Relaxed point defects in Li11Rh7Pt4Ga22 (C2/m)

Each is one defect in a periodic cell, named by the atoms that it adds and removes. Nearby atoms may have rearranged, and its site needn't be the most stable one. Unless it was free, the lattice is the bulk crystal's, which may come from another functional.

One interstitial H atom (Ga22HLi11Pt4Rh7), relaxed in r2SCAN with the lattice free:
45
Lattice="-0.005 6.0803 0.0086 -2.4237 0.0154 9.1743 10.9471 9.1116 0.1072" pbc="T T T"
Rh -0.003 3.05 0.023
Ga 8.874 7.587 0.555
Ga 9.053 10.557 0.596
Li 6.792 9.152 0.807
Rh 6.729 6.122 0.937
Ga 4.662 4.513 1.29
Ga 4.688 7.649 1.318
Li 2.534 3.032 1.695
Pt 2.54 6.068 1.681
Ga 0.431 1.515 2.093
Ga 0.402 4.545 2.093
Rh 9.305 9.107 2.657
Li 9.242 12.159 2.667
Ga 7.167 7.651 2.966
Ga 7.183 10.587 2.984
Li 5.13 6.058 3.342
Rh 5.077 9.148 3.423
Ga 3.022 4.565 3.798
Ga 3.033 7.585 3.777
Pt 0.901 3.031 4.198
Li 0.912 6.079 4.188
Ga -1.215 1.469 4.61
Ga -1.221 4.6 4.613
Li 7.582 9.109 5.128
Pt 7.622 12.137 5.108
Ga 5.479 7.562 5.452
Ga 5.465 10.648 5.488
Li 3.36 9.056 5.835
Rh 3.39 6.096 5.861
Ga 1.295 4.593 6.311
Ga 1.301 7.553 6.331
Li -0.76 3.034 6.644
Rh -0.802 6.07 6.695
Ga 8.104 10.628 7.241
Ga 8.103 13.648 7.227
Pt 5.985 9.055 7.534
Li 5.948 12.133 7.649
Ga 3.708 10.596 7.818
Ga 3.824 7.587 7.965
Rh 1.751 9.102 8.386
Li 1.731 6.106 8.455
Ga -0.317 4.514 8.744
Ga -0.352 7.644 8.748
H 4.961 11.078 9.122
Li -2.33 6.026 9.177
